Relaxed surfaces of NFSr2 (R-3m)

Miller indices refer to the conventional cell with roughly a = 3.8 Å, c = 18.1 Å. A slab's termination, or an adsorbate's site, needn't be the most stable one. Unless it was free, the lattice is the bulk crystal's, which may come from another functional.

A (0001) slab (6 F, 6 N and 12 Sr atoms), relaxed in r2SCAN:
24
Lattice="3.7724 0 0 0 6.5339 0 0 0 33.7444" pbc="T T F"
F 0 0.062 8.094
Sr 1.886 5.558 9.316
Sr 0 2.093 9.452
N 0 4.344 10.739
N 1.886 1.102 10.8
Sr 1.886 3.302 12.104
Sr 0 6.507 12.145
F 0 2.176 13.83
F 1.886 5.446 13.802
Sr 1.886 1.094 15.503
Sr 0 4.352 15.508
N 0 0 16.872
N 1.886 3.267 16.872
Sr 0 2.182 18.236
Sr 1.886 5.44 18.242
F 1.886 1.088 19.942
F 0 4.358 19.915
Sr 0 0.027 21.6
Sr 1.886 3.232 21.64
N 1.886 5.432 22.944
N 0 2.19 23.005
Sr 0 4.441 24.292
Sr 1.886 0.976 24.428
F 0 6.472 25.651

A (0001) slab (3 F, 3 N and 6 Sr atoms), relaxed in r2SCAN with the first 6 atoms held:
12
Lattice="3.7724 0 0 -1.8862 3.267 0 0 0 32.0533" pbc="T T F"
Sr 0 0 12.124
F 0 2.178 13.815
Sr 1.886 1.089 15.506
N 0 0 16.872
Sr 0 2.178 18.239
F 1.886 1.089 19.93
F 0 0 8.19
Sr 0 2.178 9.182
N 1.886 1.089 10.888
Sr 0 0 21.539
N 0 2.178 22.95
Sr 1.886 1.089 24.285

A (10-14) slab (6 F, 6 N and 12 Sr atoms), relaxed in r2SCAN:
24
Lattice="3.7724 0 0 0 7.5077 0 0 0 28.8927" pbc="T T F"
Sr 0 3.909 7.757
F 1.886 1.907 7.897
Sr 0 7.297 7.902
N 1.886 5.522 7.964
F 0 3.72 10.392
Sr 1.886 5.743 10.418
N 0 7.496 10.446
Sr 1.886 1.734 10.52
Sr 0 0.165 13.019
N 1.886 1.907 13.117
F 1.886 5.657 13.143
Sr 0 3.639 13.212
F 0 0.03 15.75
Sr 1.886 2.048 15.681
N 0 3.78 15.775
Sr 1.886 5.522 15.874
Sr 0 3.953 18.373
N 1.886 5.698 18.447
F 1.886 1.966 18.501
Sr 0 7.451 18.474
N 0 0.165 20.929
F 0 3.779 20.995
Sr 1.886 5.897 20.99
Sr 1.886 1.777 21.136

A (10-17) slab (14 F, 14 N and 28 Sr atoms), relaxed in r2SCAN:
56
Lattice="3.7724 0 0 0 19.5448 0 0 0 29.7095" pbc="T T F"
F 0 5.388 8.01
Sr 1.886 3.815 8.327
Sr 0 13.333 8.325
N 0 2.015 8.947
N 1.886 11.8 8.856
Sr 1.886 0.483 9.123
Sr 0 10.127 9.183
F 1.886 8.475 9.85
F 0 18.086 9.854
Sr 0 6.323 10.287
Sr 1.886 16.24 10.373
N 0 14.454 10.595
N 1.886 4.661 10.824
Sr 0 2.967 11.193
Sr 1.886 12.77 11.171
F 0 10.84 11.677
F 1.886 0.99 11.821
Sr 1.886 8.895 12.423
Sr 0 18.737 12.404
N 0 7.23 12.845
N 1.886 16.964 12.771
Sr 1.886 5.523 13.17
Sr 0 15.301 13.183
F 1.886 13.396 13.724
F 0 3.605 13.953
Sr 1.886 1.713 14.484
Sr 0 11.469 14.481
N 0 0 14.855
N 1.886 9.772 14.855
Sr 0 8.076 15.228
Sr 1.886 17.832 15.226
F 0 15.94 15.756
F 1.886 6.149 15.986
Sr 0 4.244 16.527
Sr 1.886 14.022 16.539
N 1.886 2.581 16.938
N 0 12.315 16.865
Sr 0 0.808 17.305
Sr 1.886 10.65 17.286
F 1.886 18.555 17.889
F 0 8.705 18.033
Sr 1.886 6.775 18.538
Sr 0 16.578 18.516
N 1.886 14.884 18.885
N 0 5.091 19.115
Sr 1.886 3.304 19.336
Sr 0 13.222 19.422
F 0 1.459 19.855
F 1.886 11.07 19.859
Sr 0 9.418 20.526
Sr 1.886 19.061 20.587
N 0 17.53 20.762
N 1.886 7.745 20.853
Sr 0 6.211 21.385
Sr 1.886 15.73 21.382
F 0 14.156 21.699

A (1 0 -1 10) slab (7 F, 7 N and 14 Sr atoms), relaxed in r2SCAN:
28
Lattice="3.7724 0 0 0 12.4892 0 0 0 26.3135" pbc="T T F"
Sr 0 6.403 7.794
N 1.886 4.958 8.565
F 0 11.137 8.663
Sr 0 3.392 9.156
Sr 1.886 9.653 9.239
N 0 7.829 9.846
F 1.886 1.817 10.071
Sr 1.886 6.329 10.681
Sr 0 12.381 10.813
F 0 4.474 11.537
N 1.886 10.706 11.542
Sr 0 9.151 12.156
Sr 1.886 2.708 12.546
N 0 1.095 13.157
F 1.886 7.339 13.157
Sr 1.886 11.971 13.768
Sr 0 5.528 14.157
N 1.886 3.973 14.771
F 0 10.205 14.777
Sr 0 2.298 15.5
Sr 1.886 8.35 15.633
F 1.886 0.372 16.243
N 0 6.85 16.468
Sr 1.886 5.026 17.075
Sr 0 11.287 17.158
F 0 3.541 17.651
N 1.886 9.721 17.749
Sr 0 8.276 18.519
